Relaxed structures from a DFT study of interstitial B in a stack of monoclinic HfO2(001) between Ti3AlC(001) electrodes

They can include metastable forms and reference structures, such as a clean host or a free molecule. Learned potentials proposed many of the starting structures, and made any amorphous part.

A periodic cell (Al24BC16Hf60O120Ti56, net moment 0.8 μB), relaxed in r2SCAN:
277
Lattice="11.465 0 0 0.1213 11.555 0 -0.1703 -0.0264 27.0617" pbc="T T T"
Al 5.272 0.061 0.011
Ti 2.594 6.092 0.048
Al 8.383 8.86 0.021
Al 11.009 0.054 0.053
Al 8.293 3.119 0.219
Al 5.439 5.821 0.214
Al 2.546 8.835 0.167
Ti 1.072 1.602 1.833
Ti 6.882 10.244 1.838
Ti 3.905 1.61 1.859
Ti 1.12 4.447 1.891
Ti 9.722 7.348 1.942
C 2.465 0.149 1.966
C 8.211 0.135 2.02
Ti 6.754 1.551 2.011
Ti 9.673 1.571 2.047
C 11.113 3.023 2.048
Ti 3.933 4.444 2.036
Ti 6.9 7.389 1.995
C 5.433 8.793 1.987
C 11.172 8.798 2.032
Ti 9.73 10.228 1.981
Ti 4.046 10.274 2.004
C 5.378 3.028 2.083
Ti 9.747 4.515 2.131
C 2.539 5.91 2.123
C 8.284 5.914 2.079
Ti 1.069 7.301 2.05
Ti 3.995 7.346 2.128
Ti 1.141 10.252 2.063
Ti 6.835 4.479 2.228
Al 5.339 0.146 4.102
Ti 8.137 0.061 4.096
Al 11.087 0.145 4.092
Ti 2.53 0.24 4.075
Al 2.512 3.028 4.133
Ti 11.227 3.069 4.142
Ti 11.105 8.721 4.139
Al 2.566 8.805 4.121
Al 8.304 8.8 4.12
Ti 5.516 8.889 4.096
Ti 5.289 2.957 4.168
Al 8.264 3.003 4.155
Ti 2.457 5.819 4.203
Al 5.397 5.931 4.179
Al 11.15 5.912 4.186
Ti 8.344 6.002 4.21
Ti 9.674 1.554 6.144
Ti 1.162 10.248 6.106
C 2.485 0.15 6.177
C 8.217 0.129 6.181
Ti 6.734 1.505 6.248
C 11.112 3.023 6.238
Ti 6.859 4.457 6.175
Ti 3.953 7.407 6.183
C 5.432 8.817 6.176
Ti 9.724 10.209 6.173
Ti 4.101 10.35 6.209
Ti 1.084 1.603 6.25
C 5.405 3.03 6.272
Ti 3.954 4.471 6.296
Ti 9.745 4.513 6.263
C 2.538 5.92 6.32
Ti 6.882 7.39 6.269
C 11.172 8.801 6.253
Ti 6.897 10.234 6.324
Ti 3.907 1.638 6.358
C 8.266 5.92 6.382
Ti 1.042 7.291 6.351
Ti 9.685 7.383 6.417
Ti 1.14 4.418 6.51
Al 8.25 2.938 8.045
Al 11.087 0.018 8.091
Al 5.414 5.931 8.101
Al 2.571 8.992 8.071
Al 5.333 0.121 8.325
Ti 8.294 0.182 8.286
Ti 2.428 0.269 8.281
Al 11.063 5.842 8.295
Ti 5.398 8.667 8.256
Ti 11.027 2.76 8.358
Ti 5.362 3.263 8.359
Ti 11.161 8.877 8.394
Al 8.342 8.964 8.357
Al 2.6 3.055 8.461
Ti 8.275 5.52 8.542
Ti 2.647 6.237 8.473
B 1.24 10.372 9.201
O 2.377 1.47 9.838
O 3.899 3.41 9.899
O 10.219 5.755 9.976
O 8.017 0.942 10.146
O 5.756 8.299 10.126
O 11.158 8.327 10.25
O 0.002 2.261 10.274
O 5.178 11.466 10.28
O 7.504 4.804 10.511
O 2.499 6.755 10.455
Hf 6.372 6.442 10.879
Hf 1.686 8.641 10.865
Hf 0.876 0.501 11.04
Hf 4.083 1.622 10.973
Hf 10.95 4.046 10.958
Hf 7.754 2.844 11.11
Hf 8.807 10.94 11.099
Hf 3.182 4.999 11.205
Hf 5.391 9.77 11.393
Hf 10.106 7.223 11.46
O 5.846 2.45 11.579
O 8.09 7.234 11.623
O 10.414 0.056 11.673
O 1.233 4.622 11.697
O 3.474 9.346 11.692
O 5.078 5.369 12.092
O 2.744 0.648 12.249
O 9.587 3.076 12.161
O 7.337 10.024 12.234
O 3.523 3.125 12.519
O 0.54 7.578 12.458
O 1.204 10.121 12.489
O 10.424 5.5 12.617
O 5.821 7.841 12.64
O 8.13 0.867 12.65
O 9.687 8.698 12.936
O 0.5 1.617 12.969
O 7.371 3.841 13.069
O 2.865 6.031 13.138
O 5.098 10.803 13.187
Hf 5.396 3.522 13.45
Hf 10.012 1.197 13.479
Hf 7.694 8.176 13.501
Hf 3.061 10.426 13.497
Hf 0.88 5.8 13.573
Hf 2.199 2.178 13.893
Hf 9.071 4.499 13.905
Hf 4.531 6.836 13.922
Hf 11.461 9.128 13.916
Hf 6.899 11.489 13.94
O 5.818 1.714 14.26
O 1.295 3.962 14.32
O 8.226 6.367 14.27
O 3.568 8.603 14.298
O 10.573 10.974 14.325
O 10.005 2.834 14.835
O 5.461 5.145 14.832
O 3.087 0.504 14.897
O 7.788 9.783 14.875
O 0.914 7.43 14.972
O 3.901 3.1 15.148
O 8.467 0.771 15.198
O 10.827 5.386 15.194
O 6.262 7.721 15.197
O 1.651 10.008 15.167
O 1.135 1.869 15.735
O 8.073 4.234 15.729
O 10.354 8.795 15.693
O 3.566 6.551 15.814
O 5.902 11.198 15.805
Hf 4.777 1.413 16.116
Hf 0.241 3.699 16.13
Hf 7.147 6.04 16.127
Hf 9.48 10.643 16.122
Hf 2.576 8.323 16.157
Hf 8.535 2.406 16.524
Hf 3.977 4.702 16.541
Hf 1.631 0.083 16.559
Hf 10.888 7.019 16.567
Hf 6.315 9.354 16.56
O 6.519 2.149 16.889
O 1.968 4.445 16.904
O 4.31 9.088 16.908
O 11.216 11.295 16.949
O 8.875 6.69 16.967
O 3.53 0.375 17.519
O 10.418 2.682 17.468
O 5.875 5.011 17.503
O 8.215 9.625 17.521
O 1.316 7.3 17.554
O 8.824 0.539 17.779
O 4.25 2.833 17.762
O 11.175 5.157 17.811
O 6.612 7.472 17.804
O 2.051 9.764 17.83
O 1.264 1.098 18.387
O 8.163 3.468 18.353
O 3.622 5.667 18.44
O 10.512 8.095 18.37
O 5.948 10.325 18.422
Hf 10.717 0.812 18.741
Hf 6.157 3.14 18.724
Hf 1.609 5.433 18.77
Hf 8.502 7.767 18.78
Hf 3.946 10.059 18.78
Hf 3.005 1.799 19.17
Hf 9.879 4.163 19.158
Hf 5.349 6.454 19.188
Hf 0.775 8.739 19.206
Hf 7.689 11.069 19.175
O 6.634 1.327 19.524
O 2.007 3.565 19.506
O 4.348 8.22 19.54
O 11.365 10.576 19.62
O 9.057 6.016 19.676
O 10.767 2.484 20.039
O 3.902 0.127 20.135
O 1.674 7.065 20.145
O 6.278 4.763 20.16
O 8.583 9.393 20.159
O 4.689 2.729 20.34
O 9.257 0.392 20.368
O 7.022 7.342 20.414
O 0.144 5.012 20.453
O 2.466 9.632 20.538
O 8.794 3.84 20.953
O 11.149 8.404 21.017
O 6.647 10.795 21.008
O 1.963 1.466 21.065
O 4.367 6.165 21.06
Hf 5.535 1.001 21.329
Hf 1.01 3.293 21.34
Hf 7.924 5.648 21.44
Hf 3.406 7.935 21.438
Hf 10.296 10.277 21.404
Hf 9.243 2.035 21.716
Hf 4.857 4.316 21.792
Hf 0.236 6.628 21.826
Hf 7.106 8.987 21.829
Hf 2.468 11.216 21.92
O 2.805 3.937 22.12
O 7.283 1.631 22.219
O 5.094 8.729 22.209
O 0.515 10.888 22.386
O 11.136 2.276 22.512
O 9.73 5.956 22.511
O 2.108 6.854 22.677
O 4.241 0.03 22.776
O 6.683 4.63 22.835
O 9.067 9.22 22.767
O 9.563 0.224 22.943
O 5.036 2.447 22.884
O 7.427 7.19 22.969
O 0.543 4.724 23.135
O 2.846 9.337 23.292
O 8.863 3.138 23.573
O 11.325 7.754 23.615
O 4.434 5.308 23.665
O 6.782 10.076 23.672
O 1.941 0.716 23.866
Hf 2.485 4.881 23.928
Hf -0.065 0.846 23.972
Hf 6.974 2.543 24.075
Hf 9.311 7.379 24.058
Hf 4.8 9.793 24.111
Hf 3.774 1.595 24.316
Hf 10.311 4.292 24.281
Hf 6.13 6.181 24.43
Hf 8.644 10.673 24.376
Hf 1.615 8.144 24.499
O 5.328 7.984 24.871
O 7.615 0.817 24.958
O 2.651 3.21 25.026
O 8.159 5.986 25.025
O 11.138 2.598 25.058
O 2.249 6.398 25.182
O 5.351 2.403 25.299
O 10.565 11.244 25.319
O 9.046 8.865 25.419
O 4.306 11.472 25.41
Ti 5.173 8.517 26.906
Ti 2.529 11.461 26.933
Ti 7.915 0.392 26.984
Ti 10.88 3.038 26.963
Al 2.411 3.055 26.953
Ti 7.989 5.713 26.988
Al 10.889 5.834 26.956
Ti 11.032 8.741 26.983
Ti 5.454 3.121 27.056

A periodic cell (Al24BC16Hf60O120Ti56, net moment 0.3 μB), relaxed in r2SCAN:
277
Lattice="11.465 0 0 0.1213 11.555 0 -0.1703 -0.0264 27.0617" pbc="T T T"
Al 5.241 0.016 0.01
Ti 5.593 3.105 0.003
Ti 2.566 6.048 0.041
Al 8.354 8.816 0.018
Al 10.977 0.008 0.057
Al 8.259 3.075 0.228
Al 5.406 5.776 0.217
Al 2.508 8.79 0.179
Ti 1.04 1.554 1.839
Ti 6.845 10.193 1.828
Ti 3.87 1.558 1.853
Ti 1.079 4.397 1.881
Ti 9.687 7.291 1.937
C 2.429 0.095 1.955
C 8.176 0.084 2.024
Ti 6.715 1.495 2.006
Ti 3.895 4.389 2.043
Ti 1.025 7.242 2.039
Ti 6.868 7.34 2.003
C 5.397 8.741 1.986
C 11.136 8.745 2.032
Ti 4.014 10.225 2
Ti 9.688 10.17 1.99
Ti 9.635 1.522 2.059
C 5.344 2.977 2.089
C 11.076 2.971 2.054
Ti 9.712 4.465 2.114
C 2.502 5.857 2.11
C 8.248 5.862 2.091
Ti 3.96 7.291 2.135
Ti 1.104 10.2 2.078
Ti 6.802 4.426 2.241
Ti 8.075 0.002 4.098
Al 5.301 0.078 4.108
Al 11.045 0.088 4.079
Ti 2.512 0.184 4.061
Al 2.469 2.968 4.119
Ti 11.052 8.632 4.134
Al 2.53 8.741 4.107
Al 8.261 8.736 4.121
Ti 5.486 8.842 4.094
Ti 5.25 2.868 4.171
Al 8.232 2.959 4.169
Ti 11.177 3.025 4.155
Ti 2.387 5.762 4.184
Al 11.088 5.833 4.198
Al 5.359 5.874 4.167
Ti 8.319 5.932 4.228
Ti 1.1 10.18 6.041
Ti 9.658 1.466 6.113
Ti 3.919 7.324 6.138
C 2.443 0.069 6.159
C 8.174 0.064 6.18
Ti 1.081 1.55 6.22
Ti 3.872 4.379 6.242
Ti 6.759 4.42 6.155
C 5.393 8.743 6.171
Ti 9.671 10.135 6.159
Ti 4.04 10.25 6.21
Ti 6.692 1.442 6.266
C 11.079 2.947 6.262
C 5.344 2.954 6.271
C 2.498 5.866 6.299
Ti 0.988 7.22 6.337
Ti 6.849 7.33 6.27
C 11.117 8.733 6.251
Ti 3.875 1.525 6.382
Ti 9.685 4.407 6.434
C 8.228 5.843 6.379
Ti 6.848 10.171 6.352
Ti 1.082 4.387 6.452
Ti 9.646 7.314 6.464
Al 8.165 2.84 8.01
Al 2.509 8.859 8.023
Al 11.141 11.541 8.047
Al 5.282 5.86 8.097
Ti 5.324 8.577 8.246
Al 5.285 0.052 8.332
Ti 8.274 0.126 8.276
Al 2.564 3.068 8.305
Ti 5.307 3.182 8.346
Ti 2.376 11.538 8.272
Ti 11.117 2.629 8.38
Al 11.009 5.808 8.385
Ti 2.587 6.146 8.446
Al 8.348 8.928 8.41
Ti 11.267 8.949 8.381
Ti 7.998 5.478 8.517
B 9.629 4.071 8.917
O 3.582 3.213 9.91
O 2.508 0.68 10.027
O 8.113 1.07 10.102
O 5.708 8.356 10.123
O 11.16 6.081 10.164
O 0.328 2.392 10.33
O 5.315 11.524 10.283
O 11.263 8.823 10.354
O 7.389 4.927 10.476
O 2.611 6.756 10.472
Hf 10.987 4.146 10.947
Hf 6.348 6.558 10.912
Hf 1.823 8.558 10.89
Hf 4.079 1.585 11.027
Hf 7.817 2.997 11.032
Hf 8.834 11.051 11.081
Hf 3.202 4.962 11.233
Hf 0.884 0.669 11.262
Hf 10.195 7.415 11.322
O 5.87 2.552 11.446
Hf 5.453 9.841 11.389
O 8.147 7.289 11.585
O 10.428 0.14 11.721
O 3.503 9.449 11.669
O 1.309 4.618 11.792
O 5.088 5.441 12.118
O 9.637 3.134 12.155
O 7.387 10.083 12.225
O 2.763 0.806 12.444
O 0.606 7.648 12.42
O 1.268 10.218 12.493
O 8.134 0.926 12.644
O 3.604 3.183 12.558
O 10.414 5.607 12.579
O 5.862 7.908 12.642
O 7.419 3.919 13.006
O 9.748 8.723 12.951
O 0.505 1.694 13.055
O 2.883 6.099 13.15
O 5.122 10.89 13.164
Hf 5.47 3.573 13.428
Hf 9.986 1.264 13.516
Hf 0.889 5.843 13.542
Hf 7.764 8.213 13.481
Hf 3.097 10.488 13.533
Hf 9.12 4.574 13.881
Hf 4.56 6.872 13.922
Hf 0.04 9.194 13.906
Hf 6.932 11.534 13.938
Hf 2.265 2.263 13.984
O 5.851 1.766 14.25
O 8.241 6.41 14.267
O 3.602 8.654 14.29
O 10.593 11.027 14.329
O 1.333 4.038 14.369
O 10.028 2.899 14.85
O 5.485 5.173 14.828
O 7.822 9.823 14.865
O 3.128 0.538 14.973
O 0.937 7.486 14.954
O 8.494 0.826 15.193
O 3.924 3.129 15.18
O 10.837 5.439 15.179
O 6.289 7.759 15.197
O 1.683 10.057 15.174
O 8.081 4.272 15.703
O 10.392 8.848 15.693
O 1.171 1.925 15.783
O 3.6 6.592 15.817
O 5.934 11.233 15.8
Hf 4.807 1.443 16.136
Hf 0.255 3.756 16.144
Hf 7.166 6.077 16.122
Hf 9.506 10.682 16.123
Hf 2.599 8.357 16.153
Hf 8.557 2.464 16.527
Hf 1.661 0.121 16.588
Hf 3.999 4.741 16.552
Hf 10.91 7.068 16.554
Hf 6.34 9.383 16.555
O 6.549 2.181 16.896
O 1.993 4.484 16.921
O 4.332 9.128 16.905
O 8.897 6.729 16.957
O 11.239 11.336 16.951
O 10.437 2.719 17.48
O 5.895 5.045 17.506
O 1.339 7.333 17.547
O 8.238 9.655 17.517
O 3.564 0.41 17.554
O 8.842 0.57 17.778
O 4.276 2.865 17.778
O 11.192 5.193 17.807
O 6.632 7.503 17.806
O 2.074 9.795 17.833
O 8.181 3.514 18.35
O 1.285 1.115 18.416
O 3.642 5.697 18.449
O 10.533 8.122 18.368
O 5.97 10.351 18.423
Hf 10.732 0.837 18.747
Hf 6.179 3.165 18.733
Hf 1.629 5.456 18.774
Hf 8.524 7.789 18.778
Hf 3.971 10.082 18.786
Hf 3.03 1.824 19.188
Hf 9.903 4.188 19.164
Hf 5.373 6.479 19.192
Hf 0.796 8.764 19.206
Hf 7.71 11.093 19.175
O 6.653 1.351 19.532
O 2.021 3.587 19.512
O 4.366 8.241 19.542
O 11.372 10.593 19.617
O 9.072 6.038 19.677
O 10.785 2.504 20.048
O 1.69 7.086 20.146
O 3.916 0.141 20.153
O 6.294 4.782 20.163
O 8.6 9.412 20.157
O 9.271 0.412 20.37
O 4.709 2.743 20.35
O 7.039 7.359 20.416
O 0.155 5.032 20.452
O 2.478 9.647 20.537
O 8.805 3.852 20.953
O 11.164 8.417 21.016
O 6.666 10.809 21.012
O 1.98 1.485 21.081
O 4.386 6.182 21.066
Hf 5.55 1.013 21.338
Hf 1.017 3.307 21.343
Hf 7.934 5.66 21.441
Hf 3.415 7.946 21.437
Hf 10.302 10.286 21.401
Hf 9.249 2.049 21.723
Hf 4.869 4.327 21.796
Hf 0.244 6.644 21.827
Hf 7.12 8.998 21.831
Hf 2.482 11.227 21.919
O 2.817 3.952 22.113
O 7.293 1.641 22.23
O 5.106 8.741 22.206
O 0.524 10.898 22.374
O 11.14 2.289 22.524
O 9.742 5.96 22.508
O 2.117 6.861 22.677
O 4.255 0.033 22.783
O 6.692 4.64 22.835
O 9.08 9.22 22.769
O 9.569 0.225 22.943
O 5.041 2.455 22.895
O 7.435 7.193 22.971
O 0.559 4.723 23.128
O 2.854 9.336 23.289
O 8.864 3.141 23.582
O 11.331 7.757 23.622
O 4.44 5.306 23.67
O 6.792 10.069 23.679
O 1.945 0.701 23.869
Hf 2.497 4.871 23.928
Hf -0.06 0.832 23.968
Hf 6.979 2.536 24.093
Hf 9.316 7.363 24.064
Hf 4.81 9.787 24.107
Hf 3.777 1.579 24.321
Hf 10.339 4.266 24.273
Hf 6.135 6.179 24.432
Hf 8.66 10.662 24.381
Hf 1.624 8.138 24.496
O 5.322 7.977 24.872
O 7.623 0.804 24.96
O 2.648 3.195 25.02
O 8.146 5.994 25.042
O 11.143 2.572 25.066
O 2.233 6.383 25.18
O 5.353 2.358 25.31
O 10.581 11.216 25.309
O 9.05 8.847 25.428
O 4.289 11.442 25.409
Al 2.381 3.013 26.948
Al 10.857 5.786 26.947
Ti 5.139 8.47 26.909
Ti 2.496 11.414 26.927
Ti 7.884 0.352 26.988
Ti 10.848 2.992 26.967
Ti 7.949 5.669 26.991
Ti 10.997 8.694 26.984

A periodic cell (Al24BC16Hf60O120Ti56, net moment 0.8 μB), relaxed in r2SCAN:
277
Lattice="11.465 0 0 0.1213 11.555 0 -0.1703 -0.0264 27.0617" pbc="T T T"
Al 5.247 0.079 0.012
Ti 5.602 3.166 -0.002
Ti 2.582 6.114 0.041
Al 8.36 8.884 0.015
Al 10.986 0.077 0.061
Al 8.27 3.133 0.206
Al 5.415 5.837 0.218
Al 2.526 8.858 0.165
Ti 1.06 1.633 1.836
Ti 6.849 10.273 1.833
Ti 3.89 1.62 1.864
Ti 1.092 4.476 1.873
Ti 9.709 7.362 1.921
C 2.441 0.169 1.98
C 8.185 0.156 2.024
Ti 6.731 1.573 2.005
Ti 9.648 1.588 2.043
C 11.086 3.045 2.024
Ti 3.902 4.452 2.038
Ti 1.06 7.336 2.047
Ti 6.887 7.423 1.989
C 5.409 8.816 1.991
C 11.149 8.819 2.014
Ti 9.694 10.24 1.981
Ti 4.016 10.289 2.009
C 5.354 3.046 2.096
Ti 9.715 4.53 2.106
C 2.519 5.931 2.108
C 8.259 5.936 2.059
Ti 3.984 7.359 2.13
Ti 1.109 10.283 2.064
Ti 6.804 4.504 2.226
Ti 8.079 0.092 4.1
Al 5.306 0.165 4.131
Al 11.048 0.172 4.082
Ti 2.517 0.265 4.09
Al 2.482 3.045 4.13
Al 8.219 3.033 4.146
Ti 11.187 3.094 4.112
Ti 11.068 8.75 4.12
Al 2.549 8.833 4.115
Al 8.276 8.836 4.115
Ti 5.5 8.926 4.103
Ti 5.258 2.949 4.187
Ti 2.447 5.837 4.181
Al 11.13 5.93 4.16
Al 5.379 5.951 4.169
Ti 8.331 6.038 4.175
Ti 9.626 1.597 6.11
Ti 1.111 10.291 6.08
C 2.453 0.169 6.21
C 8.179 0.162 6.177
Ti 1.036 1.6 6.2
C 11.091 3.054 6.194
Ti 6.804 4.497 6.165
Ti 9.692 4.534 6.242
Ti 3.956 7.403 6.156
C 5.408 8.839 6.189
C 11.14 8.843 6.244
Ti 9.683 10.245 6.176
Ti 4.029 10.326 6.24
Ti 6.717 1.554 6.327
C 5.36 3.042 6.303
Ti 3.908 4.474 6.262
C 2.515 5.95 6.302
C 8.243 5.957 6.298
Ti 1.061 7.369 6.26
Ti 6.887 7.45 6.256
Ti 3.866 1.632 6.442
Ti 1.096 4.468 6.445
Ti 9.702 7.4 6.386
Ti 6.846 10.282 6.374
Al 8.288 3.051 8.045
Al 10.995 0.148 8.11
Al 5.379 5.952 8.065
Al 2.551 8.942 8.067
Ti 2.204 0.09 8.331
Ti 8.234 0.214 8.287
Ti 10.965 2.899 8.266
Al 11.074 5.939 8.29
Ti 5.381 8.65 8.273
Al 5.25 0.09 8.36
Al 2.501 3.046 8.413
Ti 5.307 3.322 8.393
Ti 8.214 5.789 8.436
Ti 2.507 6.157 8.445
Al 8.385 8.956 8.41
Ti 11.284 9.043 8.377
B 0.999 4.437 8.953
O 9.515 3.088 9.728
O 3.787 3.27 9.889
O 10.053 5.934 9.925
O 2.294 1.094 10.032
O 7.962 0.908 10.146
O 5.687 8.216 10.148
O 11.304 8.6 10.287
O 5.187 11.414 10.302
O 7.468 4.704 10.405
O 2.652 6.721 10.495
Hf 10.836 4.281 10.85
Hf 6.376 6.366 10.885
Hf 1.845 8.494 10.887
Hf 4.087 1.56 10.985
Hf 8.85 10.927 11.055
Hf 7.88 2.807 11.163
Hf 3.015 4.86 11.167
Hf 0.967 0.294 11.345
Hf 10.094 7.42 11.37
Hf 5.444 9.72 11.404
O 5.872 2.418 11.545
O 10.432 0.123 11.675
O 8.075 7.17 11.666
O 3.502 9.358 11.731
O 1.131 4.571 11.84
O 5.027 5.306 12.043
O 7.372 10.036 12.216
O 9.716 3.116 12.284
O 2.849 0.618 12.418
O 0.566 7.595 12.434
O 3.518 3.093 12.511
O 1.257 10.132 12.51
O 10.367 5.637 12.555
O 8.17 0.908 12.65
O 5.819 7.805 12.655
O 0.562 1.598 12.937
O 9.692 8.743 12.929
O 7.412 3.839 13.04
O 2.832 5.994 13.133
O 5.16 10.709 13.248
Hf 5.427 3.502 13.385
Hf 10.025 1.23 13.507
Hf 7.69 8.147 13.507
Hf 0.847 5.776 13.561
Hf 3.152 10.391 13.586
Hf 9.122 4.517 13.903
Hf 4.512 6.766 13.89
Hf 0.008 9.113 13.938
Hf 6.945 11.488 13.94
Hf 2.258 2.174 13.958
O 5.824 1.694 14.246
O 8.246 6.368 14.294
O 3.573 8.539 14.305
O 10.619 10.983 14.329
O 1.318 3.947 14.364
O 5.475 5.113 14.802
O 10.034 2.83 14.884
O 7.811 9.774 14.873
O 3.126 0.473 14.978
O 0.909 7.424 14.977
O 8.498 0.77 15.193
O 3.909 3.07 15.151
O 10.827 5.368 15.175
O 6.276 7.709 15.201
O 1.68 9.982 15.183
O 1.136 1.835 15.744
O 8.085 4.223 15.712
O 10.357 8.785 15.682
O 3.577 6.512 15.81
O 5.952 11.199 15.821
Hf 4.809 1.394 16.131
Hf 0.258 3.68 16.143
Hf 7.159 6.028 16.122
Hf 9.498 10.638 16.123
Hf 2.596 8.284 16.168
Hf 8.557 2.412 16.533
Hf 3.992 4.675 16.542
Hf 1.653 0.057 16.592
Hf 10.896 7.007 16.571
Hf 6.335 9.339 16.556
O 6.544 2.149 16.89
O 1.988 4.413 16.926
O 4.322 9.088 16.898
O 8.887 6.674 16.974
O 11.232 11.27 16.965
O 10.436 2.67 17.493
O 5.884 4.999 17.496
O 8.234 9.616 17.52
O 3.555 0.363 17.552
O 1.327 7.28 17.555
O 8.838 0.53 17.778
O 4.27 2.818 17.768
O 11.188 5.149 17.803
O 6.625 7.462 17.806
O 2.068 9.747 17.841
O 1.279 1.086 18.401
O 8.179 3.475 18.352
O 3.635 5.657 18.44
O 10.526 8.092 18.361
O 5.965 10.303 18.429
Hf 10.727 0.804 18.75
Hf 6.174 3.134 18.729
Hf 1.625 5.419 18.774
Hf 8.513 7.758 18.782
Hf 3.965 10.051 18.788
Hf 3.023 1.787 19.185
Hf 9.896 4.157 19.168
Hf 5.361 6.445 19.187
Hf 0.785 8.731 19.212
Hf 7.702 11.06 19.176
O 6.646 1.319 19.524
O 2.022 3.555 19.517
O 4.355 8.206 19.537
O 11.378 10.567 19.629
O 9.075 6.014 19.684
O 10.778 2.475 20.051
O 1.682 7.056 20.146
O 3.914 0.114 20.151
O 6.289 4.756 20.159
O 8.594 9.385 20.159
O 4.703 2.72 20.344
O 9.267 0.385 20.371
O 7.032 7.334 20.414
O 0.154 5.003 20.452
O 2.476 9.622 20.542
O 8.802 3.835 20.954
O 11.153 8.394 21.016
O 6.662 10.791 21.01
O 1.974 1.458 21.074
O 4.376 6.157 21.06
Hf 5.549 0.995 21.336
Hf 1.021 3.284 21.347
Hf 7.932 5.644 21.444
Hf 3.416 7.927 21.438
Hf 10.304 10.27 21.41
Hf 9.25 2.03 21.723
Hf 4.866 4.31 21.794
Hf 0.243 6.622 21.828
Hf 7.114 8.982 21.831
Hf 2.478 11.206 21.927
O 2.815 3.929 22.127
O 7.292 1.629 22.224
O 5.101 8.727 22.207
O 0.522 10.879 22.391
O 11.143 2.273 22.52
O 9.736 5.948 22.518
O 2.114 6.855 22.675
O 4.249 0.031 22.781
O 6.688 4.63 22.836
O 9.073 9.217 22.77
O 9.57 0.22 22.947
O 5.046 2.444 22.887
O 7.433 7.189 22.966
O 0.555 4.721 23.127
O 2.853 9.341 23.294
O 8.866 3.136 23.574
O 11.329 7.751 23.613
O 4.437 5.307 23.664
O 6.787 10.073 23.672
O 1.946 0.714 23.868
Hf 2.491 4.882 23.931
Hf -0.059 0.838 23.978
Hf 6.976 2.547 24.084
Hf 9.317 7.376 24.065
Hf 4.805 9.801 24.113
Hf 3.776 1.599 24.317
Hf 10.324 4.285 24.269
Hf 6.124 6.193 24.429
Hf 8.645 10.674 24.379
Hf 1.614 8.154 24.498
O 5.323 7.99 24.872
O 7.607 0.816 24.957
O 2.646 3.209 25.025
O 8.14 6.008 25.032
O 11.143 2.591 25.056
O 2.24 6.405 25.176
O 5.344 2.417 25.302
O 10.567 11.24 25.326
O 9.048 8.869 25.422
O 4.306 11.48 25.41
Al 10.867 5.852 26.929
Ti 5.154 8.531 26.907
Ti 2.498 11.487 26.946
Ti 7.895 0.403 26.984
Ti 10.865 3.046 26.951
Al 2.396 3.068 26.952
Ti 7.955 5.728 26.984
Ti 11.011 8.775 26.968
